Relaxed point defects in ZnBeGe2N4 (I-4)

Each is one defect in a periodic cell, named by the atoms that it adds and removes. Nearby atoms may have rearranged, and its site needn't be the most stable one. Unless it was free, the lattice is the bulk crystal's, which may come from another functional.

Ge in place of one N atom (Be10Ge21N39Zn10, charge +3), loosely relaxed in r2SCAN:
80
Lattice="4.3519 0 8.6473 -8.7038 4.3519 0 -4.3519 -8.7038 0" pbc="T T T"
Ge -2.166 -2.197 0.007
Zn -8.721 -0.034 0.012
Zn -4.342 -0.044 0
N -9.674 -3.198 1.043
N -5.437 1.14 1.145
N -7.568 3.052 1.087
N -7.58 -5.567 1.152
N -5.475 -3.184 1.154
N -1.121 -3.208 1.175
N -7.595 -1.204 1.156
N -3.218 -1.194 1.172
N -5.357 -7.503 1.266
N -3.264 -5.692 1.3
Be -4.863 -5.929 1.814
Ge -10.658 -4.536 1.935
Be -8.708 -2.174 2.129
Ge -6.515 -0.03 2.147
Be -8.659 2.124 2.148
Ge -2.174 -4.34 2.207
Ge -6.666 -4.241 2.155
Be -4.362 -2.167 2.17
Ge -2.195 -0.024 2.2
Be -4.324 2.102 2.15
Ge -3.595 -7.437 2.628
N -7.708 1.034 3.142
N -5.295 3.207 3.148
N -5.482 -5.3 3.17
N -3.369 -3.28 3.16
N -7.795 -3.229 3.185
N -9.732 -1.113 3.16
N -5.347 -1.094 3.156
N -0.931 -1.056 3.153
N -3.349 1.05 3.17
Ge -8.719 -4.379 4.326
Ge -4.395 -4.314 4.329
Zn -6.531 -2.175 4.326
Zn -2.178 -2.194 4.334
Ge -8.679 -0.02 4.317
Ge -4.372 -0.018 4.324
Zn -6.545 2.157 4.302
Zn -2.213 2.182 4.335
Zn -2.07 -6.423 4.503
Ge -0.132 -0.044 4.504
N -7.661 -5.355 5.497
N -3.335 -5.356 5.472
N -9.796 -3.396 5.494
N -5.452 -3.365 5.503
N -1.059 -3.38 5.464
N -7.636 -1.013 5.489
N -3.292 -1.016 5.47
N 1.076 -1.009 5.499
N -5.447 0.978 5.475
N -1.164 1.003 5.566
Ge -4.379 -6.54 6.501
Be -6.546 -4.384 6.479
Be -2.174 -4.32 6.465
Ge -8.676 -2.206 6.481
Ge -4.365 -2.182 6.475
Ge -0.002 -2.212 6.497
Be -6.531 -0.014 6.48
Be -2.243 -0.034 6.507
Be 2.175 -0.031 6.504
Ge -4.374 2.144 6.479
N -3.142 -3.247 7.436
N -5.551 -5.487 7.475
N -1.164 -5.48 7.474
N -7.535 -3.28 7.493
N 1.185 -3.278 7.506
N -5.557 -1.11 7.484
N -1.175 -1.118 7.468
N 3.16 -1.123 7.493
N -3.219 1.038 7.462
N 1.185 1.075 7.484
Zn -4.281 -4.407 8.53
Ge -2.196 -6.527 8.595
Zn -0.045 -4.312 8.594
Ge -6.487 -2.242 8.607
Ge -2.183 -2.17 8.62
Ge -2.166 2.062 8.58
Zn -4.321 4.279 8.621

Ge in place of one N atom (Be10Ge21N39Zn10, charge +5), loosely relaxed in r2SCAN:
80
Lattice="4.3519 0 8.6473 -8.7038 4.3519 0 -4.3519 -8.7038 0" pbc="T T T"
Zn -8.645 -0.053 0.011
Zn -4.351 -0.046 0.009
N -5.467 -7.611 1.165
N -7.64 -5.614 1.154
N -3.248 -5.48 1.224
N -5.433 -3.305 1.201
N -9.821 -3.158 1.177
N -1.041 -3.179 1.153
N -7.558 -1.263 1.182
N -3.241 -1.244 1.167
N -5.454 1.129 1.173
N -7.574 3.129 1.173
Ge -10.673 -4.544 2.019
Be -4.349 -4.287 2.043
Ge -6.714 -4.379 2.145
Ge -1.967 -4.35 2.204
Be -8.668 -2.199 2.183
Be -4.348 -2.071 2.19
Ge -2.221 -0.08 2.186
Ge -6.517 -0.046 2.175
Be -8.648 2.137 2.179
Be -4.344 2.061 2.152
Ge -4.243 -6.783 2.344
N -5.305 -5.336 3.128
N -3.376 -3.39 3.11
N -7.739 -3.302 3.199
N -9.657 -1.147 3.204
N -5.329 -1.101 3.179
N -0.964 -1.102 3.154
N -7.703 1.02 3.166
N -3.335 1.036 3.174
N -5.314 3.213 3.195
Zn -6.506 -2.201 4.338
Zn -2.171 -2.223 4.349
Ge -4.348 -0.03 4.349
Zn -6.522 2.109 4.335
Zn -2.105 -6.517 4.406
Ge -8.704 -4.396 4.367
Ge -0.095 -0.11 4.431
Ge -8.644 -0.041 4.366
Zn -2.224 2.152 4.367
Ge -4.338 -4.344 4.473
N -7.624 -5.366 5.511
N -3.279 -5.425 5.494
N -9.803 -3.414 5.485
N -5.43 -3.369 5.545
N -1.065 -3.407 5.481
N -7.609 -1.048 5.517
N -3.268 -1.045 5.485
N 1.096 -1.019 5.476
N -5.412 0.956 5.496
N -1.081 0.998 5.49
Ge -4.349 -6.581 6.533
Be -6.533 -4.393 6.517
Be -2.159 -4.383 6.494
Ge -8.694 -2.235 6.474
Ge -4.336 -2.183 6.523
Ge 0.004 -2.211 6.48
Be -2.203 -0.068 6.512
Be -6.499 -0.027 6.482
Be 2.179 -0.042 6.505
Ge -4.35 2.131 6.496
N -5.533 -5.495 7.496
N -1.2 -5.531 7.458
N -7.537 -3.278 7.516
N -3.151 -3.288 7.502
N 1.216 -3.261 7.462
N -5.521 -1.111 7.515
N -1.162 -1.149 7.488
N 3.177 -1.139 7.486
N 1.189 1.045 7.504
N -3.16 1.057 7.48
Zn -0.022 -4.371 8.402
Ge -2.189 -6.565 8.63
Zn -4.345 -4.386 8.596
Ge -6.525 -2.193 8.608
Ge -2.144 -2.216 8.645
Ge 2.2 -2.209 8.64
Ge -2.153 2.093 8.628
Zn -4.326 4.262 8.618

Ge in place of one N atom (Be10Ge21N39Zn10, charge -1), loosely relaxed in r2SCAN:
80
Lattice="4.3519 0 8.6473 -8.7038 4.3519 0 -4.3519 -8.7038 0" pbc="T T T"
Ge -10.862 -2.19 0.005
Zn -8.734 -0.022 0.001
Zn -8.683 4.329 0.025
N -5.538 -7.527 1.07
N -7.63 -5.542 1.116
N -3.259 -5.465 1.062
N -9.719 -3.176 1.085
N -5.5 -3.163 1.143
N -3.251 -1.214 1.145
N -5.437 1.148 1.132
N -7.575 3.082 1.11
N -1.109 -3.189 1.161
N -7.607 -1.175 1.164
Be -4.588 -6.326 1.929
Ge -10.768 -4.457 2.097
Ge -6.626 -4.306 2.126
Be -4.372 -2.19 2.145
Ge -6.522 0.002 2.148
Ge -2.161 -0.036 2.148
Be -4.314 2.13 2.143
Be -8.697 2.155 2.15
Ge -2.192 -4.365 2.155
Be -8.726 -2.163 2.154
N -5.467 -5.359 3.112
N -3.397 -3.312 3.139
N -5.354 -1.083 3.149
N -3.342 1.03 3.135
N -5.243 3.186 3.146
Ge -3.361 -7.386 3.158
N -7.768 -3.244 3.159
N -1.046 -1.172 3.152
N -9.651 -1.012 3.151
N -7.67 1.094 3.156
Ge -8.713 -4.365 4.321
Ge -4.393 -4.379 4.293
Zn -6.542 -2.179 4.311
Zn -2.219 -2.231 4.32
Ge -8.668 0.031 4.316
Ge -4.349 -0.016 4.307
Zn -2.179 2.144 4.301
Zn -6.514 2.204 4.325
Ge -0.081 -0.109 4.411
Zn -2.001 -6.381 4.53
N -7.634 -5.365 5.478
N -3.336 -5.287 5.544
N -5.457 -3.378 5.466
N -1.077 -3.381 5.484
N -7.625 -0.993 5.486
N -3.304 -1.028 5.469
N -1.185 0.934 5.544
N -5.422 0.974 5.472
N -9.721 -3.391 5.557
N 1.051 -1.076 5.55
Ge -4.402 -6.568 6.433
Be -6.545 -4.375 6.478
Be -2.203 -4.337 6.483
Ge -8.666 -2.186 6.515
Ge -4.38 -2.199 6.463
Ge -0.017 -2.224 6.519
Be -6.524 -0.015 6.481
Be -2.234 -0.027 6.495
Be 2.16 -0.029 6.486
Ge -4.358 2.158 6.474
N 1.138 1.081 7.426
N -5.561 -5.494 7.451
N -1.202 -5.466 7.455
N -7.504 -3.266 7.507
N 1.184 -3.281 7.488
N -3.172 -3.236 7.459
N -5.54 -1.119 7.463
N -1.203 -1.123 7.481
N 3.173 -1.126 7.488
N -3.211 1.054 7.473
Ge -2.243 -6.54 8.574
Zn -4.358 -4.38 8.558
Zn -0.053 -4.326 8.608
Ge -2.209 -2.164 8.635
Ge 2.179 -2.205 8.641
Zn 0.008 -0.039 8.623
Ge -2.177 2.111 8.602

Ge in place of one N atom (Be10Ge21N39Zn10, charge -3), loosely relaxed in r2SCAN:
80
Lattice="4.3519 0 8.6473 -8.7038 4.3519 0 -4.3519 -8.7038 0" pbc="T T T"
Ge -10.834 -2.123 0.012
Ge -6.578 -2.149 0.001
Zn 0.003 -0.021 0.026
Ge -6.529 2.257 0.065
N -9.576 -2.888 1.038
N -5.562 -7.53 1.078
N -7.611 -5.524 1.131
N -3.327 -5.473 1.058
N -3.262 -1.222 1.139
N -7.936 2.894 1.06
N -1.196 -3.279 1.159
N -5.508 -3.15 1.154
N -7.562 -1.107 1.173
N -5.417 1.163 1.162
Ge -10.564 -4.672 1.795
Be -4.564 -6.388 1.961
Ge -6.614 -4.309 2.147
Be -0.112 -2.28 2.144
Ge -2.161 -0.06 2.148
Ge -2.245 -4.42 2.169
Be -4.379 -2.187 2.152
Be -8.695 -2.067 2.152
Ge -6.495 0.039 2.168
Be -4.303 2.139 2.171
Ge -3.197 -7.585 2.971
N -5.446 -5.385 3.124
N -3.321 1.017 3.146
N -3.42 -3.322 3.153
N -7.753 -3.234 3.174
N -1.096 -1.208 3.171
N -5.344 -1.076 3.172
N -9.665 -0.997 3.185
N -7.685 1.085 3.182
N -5.189 3.137 3.237
Ge -8.717 -4.365 4.333
Ge -4.399 -4.39 4.313
Ge 0.024 -4.318 4.339
Zn -6.54 -2.17 4.323
Zn -2.248 -2.249 4.345
Ge -0.043 -0.117 4.334
Ge -4.34 -0.005 4.325
Zn -2.181 2.147 4.318
Zn -6.52 2.221 4.33
Zn -2.046 -6.453 4.467
N -7.614 -5.342 5.499
N -3.314 -5.318 5.517
N -5.448 -3.364 5.476
N -1.086 -3.378 5.503
N 1.04 -1.066 5.545
N -7.632 -0.991 5.499
N -3.298 -1.022 5.486
N -1.14 0.915 5.493
N -5.409 0.987 5.482
N -9.722 -3.382 5.571
Ge -4.41 -6.572 6.421
Be -6.528 -4.368 6.485
Be -2.208 -4.345 6.483
Ge -8.667 -2.188 6.532
Ge -4.381 -2.181 6.484
Ge -0.026 -2.203 6.517
Be -6.517 0.008 6.467
Be -2.208 -0.002 6.495
Be 2.151 -0.035 6.482
Ge -4.326 2.165 6.498
N -5.545 -5.481 7.396
N -5.547 -1.061 7.422
N 1.131 1.084 7.432
N -1.212 -5.465 7.46
N 1.166 -3.272 7.479
N -7.487 -3.249 7.536
N -3.17 -3.238 7.461
N -1.205 -1.116 7.49
N 3.143 -1.129 7.459
N -3.14 1.089 7.474
Ge -2.255 -6.532 8.587
Zn -4.424 -4.358 8.613
Zn -0.072 -4.309 8.605
Ge 2.183 -2.216 8.64
Zn -4.349 0.019 8.632
Zn -0.014 -0.019 8.637

Ge in place of one N atom (Be10Ge21N39Zn10, charge +2, atomic moments summing to 0.8 μB), loosely relaxed in r2SCAN:
80
Lattice="4.3519 0 8.6473 -8.7038 4.3519 0 -4.3519 -8.7038 0" pbc="T T T"
Zn -8.737 -0.028 0.008
N -7.609 -5.561 1.129
N -3.252 -5.52 1.123
N -9.705 -3.183 1.051
N -5.487 -3.176 1.141
N -5.448 1.147 1.137
N -7.571 3.107 1.116
N -5.435 -7.504 1.17
N -1.103 -3.173 1.171
N -7.61 -1.194 1.156
N -3.233 -1.196 1.157
Be -4.662 -6.119 1.868
Ge -10.66 -4.508 1.996
Ge -6.634 -4.29 2.123
Be -8.71 -2.18 2.122
Ge -6.522 -0.021 2.141
Be -4.318 2.107 2.14
Ge -2.189 -4.326 2.152
Be -4.371 -2.17 2.151
Ge -2.184 -0.015 2.164
Be -8.674 2.158 2.153
Ge -3.432 -7.474 3.032
N -5.451 -5.348 3.125
N -3.378 -3.283 3.146
N -9.728 -1.084 3.142
N -5.352 -1.087 3.148
N -7.703 1.057 3.139
N -7.773 -3.252 3.158
N -0.976 -1.082 3.157
N -3.345 1.044 3.153
N -5.265 3.183 3.15
Ge -8.699 -4.385 4.313
Ge -4.406 -4.332 4.293
Zn -6.537 -2.18 4.305
Zn -2.201 -2.207 4.33
Ge -8.674 0.004 4.31
Ge -4.363 -0.015 4.313
Zn -6.535 2.168 4.313
Zn -2.194 2.163 4.318
Zn -1.982 -6.324 4.582
Ge -0.15 -0.121 4.551
N -7.643 -5.361 5.486
N -3.363 -5.358 5.469
N -9.783 -3.402 5.486
N -5.454 -3.372 5.477
N -1.074 -3.389 5.466
N 1.065 -1.069 5.548
N -7.637 -1.01 5.475
N -3.298 -1.017 5.469
N -5.436 0.978 5.471
N -1.2 0.969 5.585
Ge -4.407 -6.561 6.492
Be -6.546 -4.379 6.473
Be -2.185 -4.327 6.481
Ge -8.67 -2.199 6.493
Ge -4.372 -2.189 6.462
Ge -0.017 -2.24 6.526
Be -6.523 -0.013 6.478
Be -2.259 -0.03 6.523
Be 2.163 -0.041 6.505
Ge -4.369 2.154 6.476
N -1.189 -5.478 7.45
N -3.161 -3.252 7.436
N -5.562 -5.482 7.466
N -7.525 -3.274 7.488
N 1.191 -3.284 7.5
N -5.545 -1.115 7.464
N -1.196 -1.129 7.479
N 3.169 -1.116 7.488
N -3.228 1.059 7.485
N 1.165 1.076 7.46
Zn -4.314 -4.396 8.538
Ge -2.208 -6.539 8.595
Zn -0.045 -4.327 8.6
Ge -6.506 -2.202 8.616
Ge -2.204 -2.177 8.628
Ge 2.184 -2.191 8.644
Zn -0.001 -0.042 8.636
Ge -2.18 2.1 8.6
Zn -4.335 4.318 8.645

Ge in place of one N atom (Be10Ge21N39Zn10, charge +4, atomic moments summing to 0.7 μB), loosely relaxed in r2SCAN:
80
Lattice="4.3519 0 8.6473 -8.7038 4.3519 0 -4.3519 -8.7038 0" pbc="T T T"
Zn -8.636 -0.046 0.001
Zn -4.35 -0.046 0.004
Ge -6.498 2.111 0.002
N -5.486 -7.587 1.137
N -7.644 -5.603 1.147
N -1.04 -3.185 1.149
N -3.27 -5.436 1.195
N -5.445 -3.281 1.189
N -9.879 -3.195 1.232
N -7.571 -1.265 1.186
N -3.231 -1.235 1.165
N -5.445 1.12 1.174
N -7.57 3.116 1.183
Be -4.369 -4.245 2.033
Ge -6.747 -4.344 2.135
Ge -10.81 -4.517 2.223
Ge -1.983 -4.343 2.198
Be -8.711 -2.209 2.186
Be -4.345 -2.052 2.181
Ge -2.192 -0.081 2.19
Ge -6.522 -0.044 2.173
Be -8.649 2.136 2.167
Be -4.341 2.069 2.162
Ge -4.292 -6.719 2.339
N -5.357 -5.264 3.115
N -3.381 -3.373 3.107
N -0.938 -1.1 3.147
N -7.766 -3.284 3.209
N -9.68 -1.142 3.205
N -5.329 -1.1 3.177
N -7.703 1.016 3.172
N -3.319 1.028 3.172
N -5.267 3.158 3.198
Zn -6.513 -2.199 4.336
Zn -2.136 -2.19 4.341
Ge 0.095 -0.079 4.318
Ge -4.335 -0.035 4.346
Zn -2.125 -6.557 4.385
Ge -8.702 -4.424 4.365
Ge -8.658 -0.043 4.365
Zn -6.498 2.087 4.351
Zn -2.196 2.129 4.372
Ge -4.34 -4.333 4.467
N -1.008 0.958 5.424
N -7.604 -5.378 5.512
N -3.279 -5.424 5.477
N -9.794 -3.43 5.488
N -5.432 -3.363 5.546
N -1.071 -3.407 5.484
N -3.263 -1.053 5.486
N 1.118 -1.058 5.5
N -7.616 -1.048 5.518
N -5.393 0.934 5.514
Ge -4.354 -6.593 6.504
Be -6.528 -4.398 6.521
Be -2.17 -4.387 6.484
Ge -8.697 -2.245 6.473
Ge -4.337 -2.185 6.531
Ge 0.011 -2.21 6.473
Be -2.162 -0.072 6.48
Be 2.188 -0.065 6.505
Be -6.498 -0.038 6.494
Ge -4.329 2.122 6.504
N -1.208 -5.531 7.446
N -5.525 -5.503 7.488
N -7.539 -3.279 7.52
N -3.167 -3.3 7.512
N 1.215 -3.267 7.464
N -1.16 -1.155 7.484
N -5.525 -1.125 7.531
N 3.194 -1.148 7.495
N 1.182 1.04 7.486
N -3.126 1.053 7.476
Zn -0.033 -4.367 8.392
Ge -2.215 -6.56 8.611
Zn -4.399 -4.374 8.64
Ge -6.525 -2.213 8.64
Ge -2.16 -2.208 8.636
Ge 2.2 -2.215 8.64
Zn -4.315 4.257 8.641

Ge in place of one Zn atom (Be10Ge21N40Zn9, charge +2), loosely relaxed in r2SCAN:
80
Lattice="4.3519 0 8.6473 -8.7038 4.3519 0 -4.3519 -8.7038 0" pbc="T T T"
Zn -4.341 -4.338 0.003
Ge -10.857 -2.157 0.031
Ge -2.194 -2.196 0.035
Zn -8.713 -0.02 0.002
Ge 0 0.001 0
N -5.416 -7.599 1.084
N -7.638 3.242 1.082
N -7.574 -5.564 1.165
N -3.244 -5.534 1.169
N -9.792 -3.177 1.156
N -5.455 -3.169 1.159
N -1.105 -3.176 1.169
N -7.601 -1.187 1.16
N -3.261 -1.181 1.162
N -5.477 1.203 1.167
Be -4.314 -6.498 2.187
Ge -6.516 -4.353 2.156
Ge -2.178 -4.352 2.184
Ge -10.85 -4.32 2.182
Be -8.687 -2.169 2.166
Be -4.374 -2.179 2.169
Be -0.041 -2.203 2.188
Ge -6.54 -0.002 2.157
Ge -2.201 -0.037 2.187
Be -4.352 2.174 2.152
N -5.339 -5.439 3.148
N -3.351 1.072 3.147
N -5.352 3.277 3.149
N -3.356 -7.632 3.155
N -7.704 -3.289 3.154
N -3.366 -3.276 3.164
N -9.691 -1.073 3.166
N -5.356 -1.06 3.162
N -0.988 -1.076 3.16
N -7.713 1.087 3.151
Zn -2.174 -6.52 4.327
Ge -8.696 -4.354 4.313
Ge -4.356 -4.355 4.322
Ge 0.002 -4.344 4.323
Zn -6.526 -2.18 4.318
Zn -2.18 -2.181 4.335
Ge -4.353 -0.004 4.322
Ge 0.006 -0.003 4.328
Zn -6.531 2.179 4.323
Zn -2.165 2.167 4.315
N -7.632 -5.35 5.482
N -3.281 -5.343 5.484
N -9.771 -3.369 5.487
N -5.442 -3.375 5.493
N -1.06 -3.355 5.49
N -7.629 -1 5.493
N -3.291 -0.997 5.486
N 1.089 -0.985 5.497
N -5.426 1.001 5.491
N -1.071 0.983 5.483
Ge -4.353 -6.529 6.467
Ge -0.032 -6.5 6.458
Be -6.502 -4.391 6.455
Be -2.184 -4.331 6.479
Ge -4.354 -2.19 6.479
Ge -0.001 -2.165 6.488
Be -6.53 0.001 6.488
Be -2.175 -0.019 6.479
Be 2.149 0.04 6.462
Ge -4.319 2.145 6.458
N -5.531 -5.458 7.477
N -1.174 -5.439 7.482
N -3.172 -3.248 7.484
N 1.206 -3.225 7.48
N -5.556 -1.127 7.473
N -1.182 -1.1 7.484
N -3.178 1.088 7.488
N 1.179 1.104 7.478
N -7.598 -3.288 7.562
N 3.249 -1.065 7.562
Ge -2.188 -6.509 8.608
Zn -4.332 -4.365 8.644
Ge -2.175 -2.176 8.645
Zn -0.013 0.009 8.646
Ge -2.155 2.152 8.612

Ge in place of one Be atom (Be9Ge21N40Zn10, charge +2), loosely relaxed in r2SCAN:
80
Lattice="4.3519 0 8.6473 -8.7038 4.3519 0 -4.3519 -8.7038 0" pbc="T T T"
Zn -8.685 0.003 -0.001
N -5.496 -7.565 1.112
N -3.2 -5.49 1.116
N -1.089 -3.154 1.15
N -3.257 -1.201 1.149
N -7.596 -5.545 1.164
N -9.805 -3.165 1.165
N -5.463 -3.174 1.157
N -7.598 -1.187 1.165
N -5.453 1.182 1.162
N -7.586 3.169 1.159
Ge -10.819 -4.404 2.135
Ge -6.583 -4.303 2.133
Ge -4.35 -6.527 2.158
Ge -2.123 -4.294 2.186
Be -8.702 -2.158 2.163
Be -4.371 -2.173 2.157
Ge -2.225 -0.056 2.181
Ge -6.526 -0.001 2.159
Be -8.685 2.176 2.156
Be -4.353 2.159 2.161
N -3.308 -7.673 3.203
N -5.388 -5.38 3.203
N -7.722 -3.269 3.169
N -3.361 -3.277 3.152
N -9.698 -1.063 3.161
N -5.345 -1.074 3.156
N -0.984 -1.07 3.15
N -7.707 1.074 3.154
N -3.352 1.065 3.156
N -5.329 3.266 3.172
Ge -8.7 -4.354 4.334
Zn -6.525 -2.167 4.324
Zn -2.168 -2.174 4.334
Ge -8.686 0.007 4.328
Ge -4.361 -0.007 4.325
Zn -6.524 2.161 4.326
Zn -2.122 -6.502 4.372
Ge -4.324 -4.303 4.367
Ge -0.019 -0.048 4.366
Zn -2.223 2.154 4.367
N -7.634 -5.342 5.495
N -3.281 -5.349 5.484
N -9.769 -3.367 5.496
N -1.068 -3.362 5.483
N -5.425 -3.349 5.495
N -7.628 -0.994 5.487
N -3.273 -0.991 5.476
N 1.08 -1.006 5.49
N -5.422 0.986 5.484
N -1.072 0.992 5.477
Ge -4.365 -6.528 6.479
Be -6.527 -4.357 6.484
Be -2.172 -4.337 6.482
Ge -8.695 -2.174 6.479
Ge -4.337 -2.162 6.481
Ge -0.002 -2.183 6.488
Be -6.526 0.004 6.477
Be -2.184 -0.002 6.487
Be 2.177 -0.004 6.484
Ge -4.356 2.166 6.482
N -5.533 -5.456 7.479
N -1.176 -5.455 7.479
N -7.521 -3.244 7.487
N -3.169 -3.244 7.482
N 1.19 -3.248 7.477
N -5.518 -1.09 7.476
N -1.18 -1.102 7.475
N 3.167 -1.106 7.474
N -3.168 1.103 7.478
N 1.169 1.098 7.472
Ge -2.219 -6.504 8.593
Zn -4.349 -4.354 8.628
Zn -0.02 -4.306 8.599
Ge -6.474 -2.197 8.597
Ge -2.179 -2.162 8.637
Ge 2.18 -2.177 8.633
Zn -0.011 -0.002 8.644
Ge -2.166 2.161 8.636
Zn -4.322 4.302 8.597
